Relaxed point defects in HfSn3O8 (Pmmm)

Each is one defect in a periodic cell, named by the atoms that it adds and removes. Nearby atoms may have rearranged, and its site needn't be the most stable one. Unless it was free, the lattice is the bulk crystal's, which may come from another functional.

One O vacancy (Hf8O63Sn24, charge +2), loosely relaxed in r2SCAN:
95
Lattice="0 6.7641 -6.4076 0 6.7641 6.4076 13.5318 0 0" pbc="T T T"
O 0 5.463 -4.811
O 6.766 5.528 -4.812
Sn 3.39 6.765 -4.812
Sn 10.142 6.766 -4.811
O 0.001 8.082 -4.81
O 5.474 10.01 -3.273
O 8.059 10.013 -3.273
O 1.329 3.398 -3.207
Sn 3.384 3.39 -3.205
O 5.475 3.426 -3.194
O 8.057 3.428 -3.194
Sn 10.149 3.39 -3.205
O 12.204 3.398 -3.207
Hf 0 6.77 -3.206
O 2.105 6.755 -3.199
O 4.771 6.801 -3.232
O 8.763 6.799 -3.231
O 11.428 6.757 -3.199
Sn 6.767 6.523 -3.058
O 3.422 2.076 -1.602
O 10.108 2.077 -1.602
Sn 6.766 3.286 -1.573
Hf 0.001 3.393 -1.608
O 3.456 4.707 -1.597
O 10.08 4.707 -1.597
O 0 5.462 -1.608
Sn 3.4 6.778 -1.597
Sn 10.133 6.779 -1.596
O 6.768 8.011 -1.635
O 0.001 8.085 -1.61
O 3.422 8.841 -1.609
O 10.108 8.841 -1.609
Sn 6.767 10.05 -1.642
Hf 0 10.157 -1.605
O 3.455 11.47 -1.615
O 10.08 11.471 -1.615
O 6.766 5.348 -1.456
Sn 6.767 13.287 -0.157
Hf 0.001 0.006 -0.007
O 4.771 0.038 0.016
O 8.762 0.036 0.015
O 1.325 3.401 -0.007
Sn 3.375 3.381 0.004
Sn 10.158 3.381 0.003
O 12.208 3.4 -0.007
Hf 0.001 6.771 -0.005
O 2.089 6.769 -0.001
O 4.723 6.79 -0.004
Sn 6.766 6.829 0.02
O 8.81 6.789 -0.004
O 11.445 6.771 -0.001
O 1.329 10.162 -0.005
Sn 3.384 10.153 -0.006
O 5.475 10.19 -0.021
O 8.059 10.192 -0.021
Sn 10.15 10.154 -0.006
O 12.205 10.162 -0.005
O 5.473 3.245 0.057
O 8.06 3.245 0.057
O 3.364 2.057 1.597
O 10.166 2.058 1.597
Hf 0.001 3.392 1.596
Sn 6.766 3.578 1.596
O 3.457 4.7 1.599
O 10.079 4.7 1.598
O 0 5.462 1.597
O 6.765 5.54 1.594
Sn 3.397 6.778 1.596
Sn 10.136 6.779 1.596
O 0.002 8.086 1.597
O 6.767 8.129 1.595
O 3.42 8.847 1.599
O 10.11 8.848 1.599
Hf 0 10.154 1.598
Sn 6.767 10.155 1.595
O 3.437 11.474 1.598
O 10.098 11.474 1.598
O 1.324 3.401 3.2
Sn 3.375 3.379 3.193
Sn 10.158 3.38 3.194
O 12.208 3.4 3.2
Hf 0.001 6.771 3.199
O 2.089 6.769 3.194
O 4.723 6.79 3.197
Sn 6.767 6.829 3.168
O 8.81 6.789 3.197
O 11.445 6.771 3.194
O 6.766 5.35 4.647
O 0 5.463 4.802
Sn 3.399 6.777 4.79
Sn 10.135 6.778 4.789
O 6.767 8.009 4.825
O 0.001 8.085 4.805
O 2.105 6.755 6.392
O 11.428 6.757 6.392

One O vacancy (Hf8O63Sn24, charge +1, atomic moments summing to 0.7 μB), loosely relaxed in r2SCAN:
95
Lattice="0 6.7641 -6.4076 0 6.7641 6.4076 13.5318 0 0" pbc="T T T"
O 0.001 5.46 -4.811
O 6.767 5.462 -4.813
Sn 3.388 6.766 -4.812
Sn 10.145 6.766 -4.812
O 0.001 8.083 -4.811
O 1.324 3.393 -3.208
Sn 3.386 3.387 -3.208
O 5.46 3.395 -3.205
O 8.072 3.393 -3.205
Sn 10.147 3.387 -3.207
O 12.208 3.395 -3.208
Sn 6.767 6.678 -3.161
Hf 0.001 6.769 -3.208
O 2.087 6.758 -3.204
O 4.727 6.8 -3.224
O 8.806 6.8 -3.223
O 11.446 6.757 -3.204
O 5.464 10.063 -3.235
O 8.069 10.061 -3.236
O 3.394 2.072 -1.607
O 10.139 2.071 -1.607
Sn 6.767 3.34 -1.6
Hf 0 3.39 -1.609
O 3.426 4.702 -1.601
O 10.107 4.702 -1.601
O 6.767 5.411 -1.568
O 0.001 5.459 -1.609
Sn 3.399 6.771 -1.603
Sn 10.134 6.771 -1.602
O 0.001 8.084 -1.609
O 6.766 8.052 -1.609
O 3.395 8.836 -1.604
O 10.138 8.836 -1.604
Sn 6.767 10.104 -1.614
Hf 0 10.154 -1.605
O 3.425 11.466 -1.61
O 10.108 11.465 -1.61
Sn 6.767 13.445 -0.055
O 4.727 0.036 0.008
O 8.807 0.036 0.007
O 5.464 3.297 0.021
O 8.069 3.295 0.022
O 1.322 3.397 -0.006
Sn 3.379 3.379 -0.001
Sn 10.154 3.379 -0.002
O 12.21 3.398 -0.006
Hf 0.001 6.77 -0.008
O 2.084 6.764 -0.003
O 4.716 6.769 -0.005
Sn 6.767 6.782 0.001
O 8.817 6.77 -0.005
O 11.45 6.764 -0.003
O 1.324 10.157 -0.005
Sn 3.386 10.151 -0.002
O 5.46 10.157 -0.01
O 8.073 10.156 -0.01
Sn 10.147 10.151 -0.002
O 12.208 10.159 -0.005
O 3.364 2.065 1.599
O 10.168 2.064 1.598
Hf 0.001 3.389 1.597
Sn 6.766 3.472 1.596
O 3.427 4.697 1.598
O 10.107 4.696 1.598
O 0.001 5.461 1.597
O 6.766 5.476 1.596
Sn 3.401 6.769 1.596
Sn 10.133 6.769 1.596
O 0.001 8.082 1.597
O 6.766 8.082 1.596
O 3.398 8.837 1.598
O 10.135 8.837 1.599
Sn 6.766 10.127 1.596
Hf 0.001 10.153 1.597
O 3.409 11.469 1.598
O 10.124 11.469 1.598
O 1.322 3.397 3.2
Sn 3.379 3.379 3.198
Sn 10.154 3.379 3.198
O 12.211 3.397 3.2
Hf 0.001 6.77 3.201
O 2.084 6.764 3.195
O 4.716 6.769 3.197
Sn 6.767 6.782 3.19
O 8.817 6.77 3.197
O 11.45 6.764 3.195
O 6.767 5.412 4.76
O 0.001 5.459 4.802
Sn 3.399 6.771 4.794
Sn 10.135 6.77 4.794
O 0.001 8.084 4.803
O 6.766 8.052 4.8
Hf 0.001 6.769 6.401
O 2.087 6.758 6.396
O 11.446 6.757 6.396

One Hf vacancy (Hf7O64Sn24, charge -4), loosely relaxed in r2SCAN:
95
Lattice="0 6.7641 -6.4076 0 6.7641 6.4076 13.5318 0 0" pbc="T T T"
O 8.799 6.77 -6.4
O 0 5.439 -4.808
O 6.765 5.452 -4.806
Sn 3.397 6.777 -4.807
Sn 10.134 6.777 -4.807
O 0.001 8.005 -4.806
O 6.767 8.082 -4.807
Sn 3.365 3.381 -3.201
Sn 10.167 3.382 -3.201
O 2.115 6.766 -3.198
O 4.732 6.772 -3.214
Sn 6.766 6.766 -3.206
O 8.799 6.77 -3.214
O 11.417 6.77 -3.199
Hf 0 6.857 -3.237
O 5.472 10.144 -3.201
O 8.06 10.147 -3.201
O 12.067 10.142 -3.003
O 1.465 10.15 -3.003
Hf 0.001 10.145 -1.752
O 3.529 2.048 -1.629
O 10 2.048 -1.629
Sn 6.766 3.381 -1.615
O 3.531 4.714 -1.629
O 10.003 4.714 -1.629
O 6.765 5.45 -1.606
O 13.53 5.462 -1.631
Sn 3.414 6.763 -1.603
Sn 10.118 6.763 -1.604
O 0.002 8.065 -1.576
O 6.767 8.077 -1.599
O 3.528 8.812 -1.577
O 10.001 8.812 -1.577
Sn 6.766 10.145 -1.592
O 3.532 11.478 -1.577
O 10.004 11.478 -1.577
Hf 13.53 3.382 -1.455
O 1.465 3.383 -0.204
O 12.067 3.376 -0.203
O 4.732 0.007 0.007
Sn 6.766 0.002 0.001
Hf 0 0.095 0.031
Sn 3.393 3.381 0
O 5.472 3.38 -0.006
O 8.061 3.382 -0.006
Sn 10.14 3.381 -0.001
Hf 0 6.669 0.031
O 2.115 6.757 -0.007
O 4.733 6.756 0.007
Sn 6.766 6.761 0.001
O 8.8 6.755 0.007
O 11.417 6.76 -0.008
O 1.345 10.145 0.02
Sn 3.365 10.145 -0.004
O 5.463 10.144 0.011
O 8.069 10.146 0.011
Sn 10.167 10.146 -0.004
O 12.187 10.145 0.02
O 3.493 2.059 1.601
O 10.035 2.059 1.601
Sn 6.766 3.381 1.6
O 3.496 4.703 1.601
O 10.039 4.704 1.601
O 6.765 5.445 1.601
O 0 5.522 1.6
Sn 3.398 6.749 1.601
Sn 10.135 6.749 1.601
O 0.001 8.087 1.6
O 6.767 8.074 1.601
O 3.441 8.82 1.601
O 10.088 8.82 1.601
Hf 0 10.145 1.601
Sn 6.766 10.145 1.6
O 3.444 11.471 1.601
O 10.091 11.471 1.601
Sn 3.393 3.381 3.202
Sn 10.14 3.381 3.202
Hf 0 6.667 3.171
O 2.115 6.757 3.209
O 4.733 6.756 3.194
Sn 6.766 6.76 3.201
O 8.8 6.755 3.194
O 11.417 6.76 3.209
O 1.345 10.145 3.182
O 5.463 10.145 3.19
O 8.069 10.146 3.19
O 12.186 10.145 3.181
O 6.765 5.45 4.809
O 13.53 5.462 4.832
Sn 3.414 6.763 4.804
Sn 10.118 6.763 4.804
O 0.002 8.064 4.777
O 6.767 8.076 4.801
O 2.115 6.767 6.399
O 11.416 6.77 6.4

One Hf vacancy (Hf7O64Sn24, charge -3, atomic moments summing to 0.8 μB), loosely relaxed in r2SCAN:
95
Lattice="0 6.7641 -6.4076 0 6.7641 6.4076 13.5318 0 0" pbc="T T T"
O 4.726 6.768 -6.401
O 8.806 6.769 -6.401
O 0 5.436 -4.806
O 6.766 5.452 -4.805
Sn 3.394 6.772 -4.806
Sn 10.137 6.772 -4.806
O 0 7.997 -4.807
O 6.767 8.081 -4.806
Sn 3.367 3.381 -3.201
Sn 10.165 3.382 -3.202
Hf 0 6.841 -3.235
O 2.109 6.764 -3.197
O 4.726 6.769 -3.211
Sn 6.766 6.766 -3.204
O 8.806 6.77 -3.211
O 11.423 6.766 -3.198
O 5.474 10.145 -3.2
O 8.058 10.146 -3.201
O 1.452 10.145 -3.024
O 12.082 10.141 -3.026
Hf 0.001 10.145 -1.719
O 3.5 2.053 -1.62
O 10.031 2.053 -1.62
Sn 6.766 3.381 -1.617
O 3.5 4.709 -1.62
O 10.033 4.71 -1.62
O 6.766 5.449 -1.605
O -0.001 5.458 -1.621
Sn 3.41 6.763 -1.602
Sn 10.123 6.764 -1.603
O 0.001 8.069 -1.584
O 6.767 8.078 -1.599
O 3.496 8.818 -1.587
O 10.035 8.819 -1.587
Sn 6.766 10.145 -1.588
O 3.499 11.472 -1.586
O 10.035 11.472 -1.587
Hf 0 3.382 -1.485
O 1.457 3.385 -0.192
O 12.074 3.382 -0.194
Sn 6.766 0.001 0.001
Hf 0 0.076 0.029
Sn 3.411 3.381 0.001
O 5.474 3.381 -0.005
O 8.058 3.382 -0.005
Sn 10.121 3.382 0
Hf 0 6.686 0.03
O 2.109 6.76 -0.007
O 4.726 6.758 0.006
Sn 6.766 6.762 0.001
O 8.806 6.758 0.006
O 11.424 6.763 -0.008
O 1.341 10.145 0.015
Sn 3.367 10.145 -0.003
O 5.458 10.145 0.01
O 8.074 10.145 0.01
Sn 10.165 10.146 -0.003
O 12.191 10.146 0.015
O 3.473 2.061 1.599
O 10.057 2.062 1.599
Sn 6.766 3.381 1.601
O 3.475 4.701 1.6
O 10.059 4.701 1.599
O 6.766 5.445 1.602
O 0 5.529 1.601
Sn 3.395 6.754 1.601
Sn 10.138 6.755 1.601
O 0 8.091 1.601
O 6.767 8.075 1.602
O 3.43 8.823 1.602
O 10.101 8.824 1.602
Hf 0 10.146 1.601
Sn 6.766 10.145 1.601
O 3.431 11.467 1.602
O 10.102 11.468 1.601
Sn 3.412 3.381 3.198
Sn 10.121 3.382 3.198
Hf 0 6.686 3.173
O 2.109 6.76 3.21
O 4.727 6.757 3.196
Sn 6.766 6.761 3.203
O 8.806 6.757 3.196
O 11.423 6.762 3.21
O 1.34 10.144 3.188
O 5.459 10.145 3.192
O 8.073 10.146 3.192
O 12.191 10.145 3.188
O 6.766 5.449 4.809
O -0.001 5.458 4.822
Sn 3.41 6.762 4.805
Sn 10.122 6.763 4.805
O 0 8.068 4.787
O 6.766 8.077 4.802
O 2.109 6.764 6.4
O 11.423 6.766 6.4

One Sn vacancy (Hf8O64Sn23, charge -4), loosely relaxed in r2SCAN:
95
Lattice="0 6.7641 -6.4076 0 6.7641 6.4076 13.5318 0 0" pbc="T T T"
Hf 0.073 6.763 -6.407
O 6.856 5.442 -4.806
O 13.493 5.442 -4.805
Sn 10.12 6.764 -4.806
O 6.858 8.086 -4.806
O 13.495 8.085 -4.804
O 1.276 3.369 -3.176
Sn 3.388 3.435 -3.224
O 5.489 3.374 -3.197
Sn 10.144 3.386 -3.208
Hf 0.075 6.763 -3.201
Sn 6.739 6.764 -3.206
O 8.819 6.765 -3.195
O 11.423 6.765 -3.205
Sn 3.389 10.092 -3.224
O 1.276 10.16 -3.176
O 4.804 6.766 -3.08
O 1.937 6.759 -2.939
Sn 3.442 6.763 -1.672
O 3.4 2.09 -1.647
O 10.143 2.071 -1.607
Sn 6.783 3.382 -1.602
Hf 13.497 3.382 -1.602
O 3.404 4.672 -1.557
O 10.144 4.693 -1.598
O 6.875 5.433 -1.573
O 13.401 5.433 -1.573
Sn 10.14 6.764 -1.604
O 6.877 8.096 -1.573
O 13.404 8.094 -1.573
O 10.143 8.835 -1.597
O 3.401 8.855 -1.557
Sn 6.783 10.146 -1.602
Hf 13.497 10.146 -1.602
O 3.403 11.436 -1.648
O 10.144 11.457 -1.607
Sn 6.739 0 0
O 11.42 0 0
Sn 3.389 3.329 0.02
O 1.277 3.395 -0.029
O 5.49 3.39 -0.008
O 8.101 3.38 0.006
Sn 10.145 3.379 0.003
O 12.182 3.374 0.027
Hf 0.04 6.764 -0.014
O 2.073 6.763 -0.001
O 4.733 6.763 0.007
Sn 6.767 6.764 -0.001
O 8.837 6.764 0.008
O 11.445 6.765 0.012
O 1.276 10.134 -0.028
O 5.489 10.138 -0.008
O 8.101 10.149 0.006
Sn 10.144 10.15 0.004
Sn 3.389 10.198 0.019
O 12.182 10.154 0.026
O 3.352 2.142 1.601
O 10.125 2.068 1.602
Hf 0.03 3.365 1.601
Sn 6.765 3.36 1.601
O 3.383 4.741 1.602
O 10.133 4.697 1.601
O 6.805 5.44 1.602
O 13.508 5.447 1.6
Sn 3.397 6.763 1.601
Sn 10.143 6.764 1.601
O 6.805 8.088 1.602
O 13.508 8.081 1.6
O 3.38 8.786 1.602
O 10.131 8.832 1.601
Hf 0.029 10.162 1.602
Sn 6.765 10.168 1.602
O 3.354 11.384 1.601
O 10.126 11.461 1.602
O 5.49 3.389 3.21
O 8.101 3.379 3.197
Sn 10.144 3.379 3.2
O 12.182 3.375 3.176
Hf 0.039 6.764 3.213
O 2.073 6.763 3.206
O 4.733 6.764 3.193
Sn 6.767 6.764 3.205
O 8.836 6.764 3.194
O 11.445 6.765 3.191
O 8.101 10.15 3.197
O 12.181 10.153 3.177
O 6.876 5.433 4.777
O 13.404 5.436 4.775
Sn 10.14 6.764 4.806
O 6.877 8.096 4.776
O 13.406 8.092 4.777
Sn 3.447 6.763 4.873
O 1.939 6.759 6.14
O 4.805 6.767 6.283
O 8.82 6.764 6.398

One Sn vacancy (Hf8O64Sn23, charge -3, atomic moments summing to 0.8 μB), loosely relaxed in r2SCAN:
95
Lattice="0 6.7641 -6.4076 0 6.7641 6.4076 13.5318 0 0" pbc="T T T"
Hf 0.073 6.764 -6.405
Sn 6.758 6.763 -6.405
O 6.839 5.442 -4.806
O 13.499 5.44 -4.806
Sn 10.134 6.764 -4.806
O 6.839 8.085 -4.806
O 13.498 8.088 -4.806
O 1.298 3.375 -3.184
Sn 3.395 3.419 -3.215
Sn 10.147 3.385 -3.207
Hf 0.073 6.764 -3.207
Sn 6.758 6.763 -3.207
O 8.823 6.765 -3.199
O 11.429 6.764 -3.203
Sn 3.394 10.109 -3.216
O 1.297 10.153 -3.182
O 4.783 6.76 -3.125
O 1.947 6.761 -2.957
Sn 3.422 6.764 -1.664
O 3.418 2.085 -1.632
O 10.143 2.071 -1.606
Sn 6.777 3.382 -1.602
Hf 13.506 3.382 -1.603
O 3.418 4.678 -1.571
O 10.143 4.693 -1.598
O 6.84 5.437 -1.584
O 13.42 5.435 -1.575
Sn 10.144 6.764 -1.605
O 6.839 8.091 -1.585
O 13.42 8.093 -1.574
O 3.418 8.849 -1.572
O 10.144 8.835 -1.598
Sn 6.778 10.146 -1.603
Hf 13.506 10.146 -1.602
O 3.418 11.442 -1.633
O 10.143 11.457 -1.607
Sn 3.395 3.344 0.012
O 1.297 3.389 -0.022
O 5.483 3.385 -0.002
O 8.095 3.381 0.002
Sn 10.147 3.38 0.002
O 12.191 3.377 0.021
Hf 0.027 6.764 -0.011
O 2.075 6.765 0.004
O 4.723 6.763 0.001
Sn 6.764 6.764 -0.002
O 8.829 6.766 0.002
O 11.443 6.763 0.013
O 1.298 10.139 -0.021
O 5.483 10.145 -0.002
O 8.096 10.145 0.002
Sn 10.147 10.149 0.002
Sn 3.395 10.182 0.011
O 12.191 10.153 0.022
O 3.354 2.122 1.602
O 10.126 2.069 1.602
Hf 0.022 3.368 1.601
Sn 6.772 3.368 1.601
O 3.384 4.726 1.601
O 10.13 4.696 1.602
O 6.793 5.443 1.602
O 13.515 5.447 1.602
Sn 3.396 6.764 1.601
Sn 10.135 6.764 1.601
O 6.793 8.084 1.601
O 13.513 8.081 1.601
O 3.384 8.803 1.602
O 10.13 8.832 1.602
Hf 0.021 10.16 1.601
Sn 6.772 10.159 1.601
O 3.356 11.41 1.601
O 10.125 11.46 1.602
O 5.483 3.385 3.204
O 8.096 3.381 3.201
Sn 10.147 3.379 3.201
O 12.191 3.377 3.181
Hf 0.027 6.764 3.214
O 2.075 6.765 3.199
O 4.723 6.763 3.202
Sn 6.764 6.764 3.204
O 8.829 6.766 3.2
O 11.443 6.764 3.19
O 5.483 10.144 3.204
O 8.095 10.145 3.201
O 12.191 10.153 3.181
O 6.84 5.437 4.787
O 13.42 5.435 4.777
Sn 10.144 6.764 4.807
O 6.839 8.09 4.788
O 13.42 8.093 4.778
Sn 3.422 6.763 4.867
O 1.947 6.761 6.16
O 4.783 6.765 6.327
O 8.823 6.765 6.401
O 11.429 6.763 6.405

One interstitial O atom (Hf8O65Sn24, charge -2), loosely relaxed in r2SCAN:
97
Lattice="0 6.7641 -6.4076 0 6.7641 6.4076 13.5318 0 0" pbc="T T T"
O 13.284 8.073 -4.939
O 6.79 5.429 -4.805
O 0.068 5.47 -4.77
Sn 3.435 6.734 -4.807
Sn 10.175 6.751 -4.797
O 6.784 8.058 -4.806
O 2.154 6.589 -3.205
O 4.747 6.742 -3.204
Sn 6.793 6.748 -3.204
O 8.843 6.742 -3.204
O 11.484 6.766 -3.204
Hf 0.108 7.004 -3.205
O 1.152 8.994 -3.199
Sn 3.154 10.136 -3.201
O 5.408 10.13 -3.204
O 8.073 10.13 -3.204
Sn 10.148 10.132 -3.205
O 12.186 10.132 -3.205
Hf 0.081 10.124 -1.688
O 10.146 2.048 -1.605
O 3.458 2.06 -1.59
Hf 0.03 3.369 -1.594
Sn 6.807 3.361 -1.598
O 3.461 4.673 -1.589
O 10.146 4.679 -1.606
O 6.789 5.429 -1.603
O 0.072 5.473 -1.641
Sn 3.435 6.734 -1.602
Sn 10.175 6.752 -1.611
O 6.784 8.058 -1.604
O 3.427 8.814 -1.601
O 10.12 8.817 -1.605
Sn 6.743 10.127 -1.623
O 3.437 11.448 -1.597
O 10.119 11.439 -1.603
O 13.271 8.07 -1.469
O 1.364 3.368 0.031
Sn 3.421 3.366 0.006
O 5.482 3.363 -0.006
O 8.094 3.363 0.014
Sn 10.188 3.365 0.004
O 12.24 3.368 -0.015
O 2.112 6.749 -0.001
Sn 6.804 6.747 -0.001
O 8.841 6.747 -0.001
O 11.423 6.743 0.001
Hf 13.519 6.746 0.005
O 4.745 6.751 -0.002
O 1.364 10.131 -0.032
Sn 3.422 10.13 -0.004
O 5.482 10.126 0.005
O 8.094 10.128 -0.015
Sn 10.188 10.129 -0.003
O 12.242 10.131 0.013
O 2.114 13.512 -0.001
O 4.745 13.515 0.001
Sn 6.805 13.511 0
O 8.842 13.51 0
O 11.425 13.51 -0.001
Hf 13.521 13.51 -0.003
O 13.284 5.419 1.479
O 3.423 2.051 1.605
O 10.119 2.052 1.604
Sn 6.743 3.363 1.621
O 3.437 4.683 1.599
O 10.117 4.675 1.603
O 6.781 5.435 1.602
Sn 10.174 6.736 1.611
Sn 3.436 6.76 1.599
O 0.071 8.027 1.645
O 6.792 8.062 1.602
O 3.458 8.823 1.591
O 10.146 8.812 1.605
Hf 0.03 10.134 1.596
Sn 6.807 10.125 1.597
O 3.461 11.437 1.59
O 10.147 11.443 1.605
Hf 0.08 3.362 1.687
O 1.176 4.48 3.199
Hf 0.112 6.5 3.201
Sn 6.794 6.746 3.204
O 8.843 6.749 3.204
O 11.485 6.728 3.204
O 4.748 6.756 3.203
O 2.158 6.904 3.204
O 1.371 10.132 3.204
Sn 3.411 10.132 3.205
O 5.49 10.128 3.203
O 8.109 10.128 3.203
Sn 10.186 10.128 3.203
O 12.24 10.132 3.204
O 6.78 5.435 4.806
Sn 10.175 6.736 4.797
Sn 3.438 6.761 4.806
O 0.069 8.026 4.763
O 6.792 8.062 4.804
O 13.289 5.419 4.927

One interstitial O atom (Hf8O65Sn24, charge -1, atomic moments summing to 0.9 μB), loosely relaxed in r2SCAN:
97
Lattice="0 6.7641 -6.4076 0 6.7641 6.4076 13.5318 0 0" pbc="T T T"
O 13.353 8.054 -4.887
O 6.78 5.432 -4.805
O 0.031 5.452 -4.777
Sn 3.414 6.739 -4.807
Sn 10.147 6.748 -4.802
O 6.777 8.06 -4.806
O 2.107 6.674 -3.204
O 4.723 6.74 -3.204
Sn 6.776 6.749 -3.204
O 8.83 6.744 -3.204
O 11.46 6.741 -3.204
Hf 0.028 6.869 -3.204
O 1.261 9.135 -3.203
Sn 3.333 10.131 -3.204
O 5.452 10.129 -3.204
O 8.09 10.128 -3.204
Sn 10.166 10.131 -3.204
O 12.221 10.133 -3.204
Hf 0.084 10.128 -1.662
O 3.427 2.049 -1.599
O 10.158 2.051 -1.601
Hf 0.024 3.369 -1.595
Sn 6.802 3.362 -1.602
O 3.429 4.677 -1.599
O 10.158 4.679 -1.601
O 6.781 5.432 -1.603
O 0.032 5.453 -1.632
Sn 3.414 6.74 -1.601
Sn 10.146 6.748 -1.606
O 6.778 8.06 -1.603
O 3.455 8.814 -1.592
O 10.142 8.814 -1.606
Sn 6.774 10.127 -1.608
O 3.464 11.442 -1.588
O 10.14 11.444 -1.606
O 13.354 8.053 -1.521
O 1.365 3.367 0.021
Sn 3.43 3.364 -0.005
O 5.489 3.364 -0.01
O 8.105 3.365 0.005
Sn 10.191 3.366 0.006
O 12.253 3.371 0.008
O 2.088 6.746 0
O 4.723 6.747 -0.001
Sn 6.779 6.749 -0.001
O 8.826 6.748 -0.001
O 11.425 6.744 0.001
Hf 13.509 6.745 0.001
O 1.365 10.132 -0.021
Sn 3.43 10.128 0.004
O 5.489 10.128 0.009
O 8.105 10.129 -0.006
Sn 10.191 10.13 -0.006
O 12.253 10.134 -0.009
O 2.089 13.51 0
O 4.723 13.511 0
Sn 6.779 13.513 0
O 8.826 13.512 0.001
O 11.425 13.508 -0.002
Hf 13.512 13.509 -0.001
O 13.365 5.442 1.532
O 3.455 2.05 1.592
O 10.142 2.05 1.606
Sn 6.774 3.363 1.608
O 3.464 4.678 1.588
O 10.14 4.68 1.606
O 6.778 5.434 1.602
Sn 3.414 6.747 1.6
Sn 10.144 6.743 1.605
O 0.03 8.049 1.629
O 6.782 8.061 1.602
O 3.427 8.813 1.599
O 10.158 8.815 1.601
Hf 0.024 10.133 1.595
Sn 6.802 10.126 1.602
O 3.429 11.441 1.599
O 10.159 11.443 1.601
Hf 0.084 3.364 1.661
O 1.289 4.336 3.202
Hf 0.023 6.644 3.203
Sn 6.775 6.748 3.204
O 2.105 6.812 3.204
O 4.723 6.753 3.203
O 8.828 6.753 3.204
O 11.458 6.758 3.203
O 1.355 10.129 3.204
Sn 3.407 10.129 3.204
O 5.482 10.128 3.204
O 8.108 10.128 3.203
Sn 10.179 10.13 3.204
O 12.236 10.131 3.204
O 6.777 5.434 4.805
Sn 3.415 6.747 4.806
Sn 10.144 6.743 4.802
O 0.029 8.049 4.779
O 6.782 8.061 4.805
O 13.365 5.442 4.875

One interstitial Hf atom (Hf9O64Sn24, charge +4), loosely relaxed in r2SCAN:
97
Lattice="0 6.7641 -6.4076 0 6.7641 6.4076 13.5318 0 0" pbc="T T T"
O 2.061 6.721 -6.352
O 13.486 5.528 -4.872
Sn 3.506 6.622 -4.856
O 6.658 5.332 -4.829
Sn 10.062 6.722 -4.822
O 6.863 7.896 -4.834
O 0.301 8.208 -4.592
O 12.258 3.441 -3.206
O 1.352 3.53 -3.203
Sn 6.77 6.622 -3.204
O 8.799 6.623 -3.204
Hf 13.366 6.624 -3.206
O 2.107 6.687 -3.203
O 4.719 6.696 -3.205
O 11.397 6.806 -3.205
Hf 2.042 8.788 -3.203
O 5.578 9.748 -3.204
O 8.122 10.123 -3.204
Sn 10.147 10.11 -3.204
O 12.168 10.124 -3.207
O 0.302 8.208 -1.816
O 10.119 2.019 -1.624
O 3.315 2.095 -1.577
Sn 6.739 3.289 -1.602
Hf 0.046 3.448 -1.605
O 3.47 4.622 -1.554
O 10.183 4.665 -1.602
O 6.659 5.332 -1.578
Sn 3.508 6.621 -1.552
Sn 10.062 6.722 -1.587
O 6.861 7.897 -1.575
O 3.263 8.722 -1.627
O 10.047 8.791 -1.591
Sn 6.902 9.909 -1.567
Hf 13.367 10.376 -1.558
O 10.287 11.412 -1.575
O 3.489 11.536 -1.617
O 13.482 5.53 -1.538
O 2.061 6.72 -0.058
O 11.465 6.871 -0.056
O 5.46 9.992 -0.063
Sn 3.389 10.11 -0.09
O 1.318 10.23 -0.08
O 8.806 13.35 -0.065
Hf 0 0.208 0.042
Sn 10.149 3.329 -0.028
O 12.213 3.267 -0.045
O 8.091 3.387 -0.033
Sn 6.759 6.601 0.036
Hf 0 6.972 -0.042
O 12.213 10.028 0.046
Sn 10.148 10.092 0.027
O 8.091 10.153 0.031
Sn 6.758 13.363 -0.037
O 11.465 0.107 0.056
O 5.461 3.227 0.063
Sn 3.39 3.345 0.089
O 1.319 3.465 0.075
O 8.806 6.587 0.063
O 4.722 6.794 0.054
O 13.456 5.606 1.516
Sn 3.28 6.866 1.544
O 3.261 1.958 1.628
O 10.044 2.028 1.589
Sn 6.904 3.144 1.567
Hf 13.373 3.612 1.555
O 10.28 4.648 1.574
O 3.486 4.772 1.614
Sn 10.2 6.718 1.589
O 6.823 7.98 1.576
O 0.109 8.162 1.622
O 10.116 8.783 1.624
O 3.312 8.86 1.575
Sn 6.741 10.053 1.6
Hf 0.049 10.212 1.602
O 3.466 11.387 1.553
O 10.182 11.429 1.6
O 6.509 5.281 1.77
O 1.159 3.738 3.204
Sn 4.699 4.712 3.201
O 8.902 6.593 3.204
O 4.693 6.747 3.202
O 2.077 6.771 3.203
Sn 6.928 6.811 3.203
O 11.49 6.784 3.203
Hf 13.53 6.843 3.203
O 5.435 9.976 3.203
Sn 3.396 10.137 3.203
O 8.053 10.081 3.204
Sn 10.15 10.123 3.203
O 6.508 5.281 4.636
Sn 10.201 6.718 4.818
O 6.82 7.979 4.831
O 0.106 8.162 4.785
O 13.455 5.606 4.89
Sn 3.28 6.865 4.862
O 4.722 6.793 6.353
